Relaxed crystal structures

Sc9Mg3O2 (P-3m1), relaxed in r2SCAN+rVV10:
{"group": "P-3m1", "cell": {"a": 6.381, "c": 7.819}, "sites": [["Sc", "3e", 0.5, 0, 0], ["Sc", "6i", 0.1696, 0.8304, 0.3276], ["Mg", "1a", 0, 0, 0], ["Mg", "2d", "1/3", "2/3", 0.6644], ["O", "2d", "1/3", "2/3", 0.1587]]}

NdFe2Al (Pmma), relaxed in r2SCAN+rVV10:
{"group": "Pmma", "cell": {"a": 5.123, "b": 3.976, "c": 7.127}, "sites": [["Nd", "2e", 0.25, 0, 0.32], ["Fe", "2b", 0, 0.5, 0], ["Fe", "2e", 0.25, 0, 0.9107], ["Al", "2f", 0.25, 0.5, 0.6852]]}

NdFe2Al (Pmma), relaxed in r2SCAN:
{"group": "Pmma", "cell": {"a": 5.149, "b": 3.988, "c": 7.161}, "sites": [["Nd", "2e", 0.25, 0, 0.32], ["Fe", "2b", 0, 0.5, 0], ["Fe", "2e", 0.25, 0, 0.911], ["Al", "2f", 0.25, 0.5, 0.6866]]}

InTi3Se6 (P-3m1), relaxed in r2SCAN+rVV10:
{"group": "P-3m1", "cell": {"a": 3.545, "c": 20.578}, "sites": [["In", "1a", 0, 0, 0], ["Ti", "1b", 0, 0, 0.5], ["Ti", "2c", 0, 0, 0.2065], ["Se", "2d", "1/3", "2/3", 0.1306], ["Se", "2d", "1/3", "2/3", 0.4261], ["Se", "2d", "1/3", "2/3", 0.7207]]}

InTi3Se6 (Cm), relaxed in r2SCAN+rVV10:
{"group": "Cm", "cell": {"a": 6.171, "b": 10.683, "c": 7.861, "beta": 105.09}, "sites": [["In", "2a", 0.1667, 0, 0.5], ["Ti", "2a", 0.0008, 0, -0.0045], ["Ti", "4b", 0.0015, 0.3337, 0.0005], ["Se", "2a", 0.4024, 0, 0.2006], ["Se", "4b", 0.4015, 0.3328, 0.2016], ["Se", "2a", 0.6019, 0, 0.7979], ["Se", "4b", 0.6013, 0.3321, 0.7977]]}

Mn5C2 (C2/c), relaxed in r2SCAN+rVV10:
{"group": "C2/c", "cell": {"a": 11.806, "b": 4.694, "c": 5.197, "beta": 97.25}, "sites": [["Mn", "4e", 0, 0.0839, 0.25], ["Mn", "8f", 0.1014, 0.4103, 0.9195], ["Mn", "8f", 0.2088, 0.0845, 0.3117], ["C", "8f", 0.1042, 0.187, 0.5818]]}

Mn5C2 (C2/c), no spin, relaxed in r2SCAN+rVV10:
{"group": "C2/c", "cell": {"a": 11.419, "b": 4.427, "c": 4.873, "beta": 97.3}, "sites": [["Mn", "4e", 0, 0.0825, 0.25], ["Mn", "8f", 0.0977, 0.4131, 0.9206], ["Mn", "8f", 0.2167, 0.0969, 0.3024], ["C", "8f", 0.1135, 0.1859, 0.5838]]}

MnNi6As (P4/mmm), relaxed in r2SCAN+rVV10:
{"group": "P4/mmm", "cell": {"a": 5.007, "c": 3.542}, "sites": [["Mn", "1a", 0, 0, 0], ["Ni", "2f", 0, 0.5, 0], ["Ni", "4k", 0.2493, 0.2493, 0.5], ["As", "1c", 0.5, 0.5, 0]]}

MnNi6As (Fm-3m), relaxed in r2SCAN+rVV10:
{"group": "Fm-3m", "cell": {"a": 7.08}, "sites": [["Mn", "4a", 0, 0, 0], ["As", "4b", 0.5, 0.5, 0.5], ["Ni", "24d", 0, 0.25, 0.25]]}

NiVTe2 (Pmna), relaxed in r2SCAN+rVV10:
{"group": "Pmna", "cell": {"a": 7.852, "b": 7.274, "c": 6.132}, "sites": [["Ni", "4h", 0, 0.1204, 0.151], ["V", "4e", 0.2871, 0, 0], ["Te", "4g", 0.25, 0.3144, 0.25], ["Te", "4h", 0, 0.2117, 0.7521]]}

NiVTe2 (P-3m1), relaxed in r2SCAN+rVV10:
{"group": "P-3m1", "cell": {"a": 3.997, "c": 6.023}, "sites": [["V", "1a", 0, 0, 0], ["Ni", "1b", 0, 0, 0.5], ["Te", "2d", "1/3", "2/3", 0.2635]]}
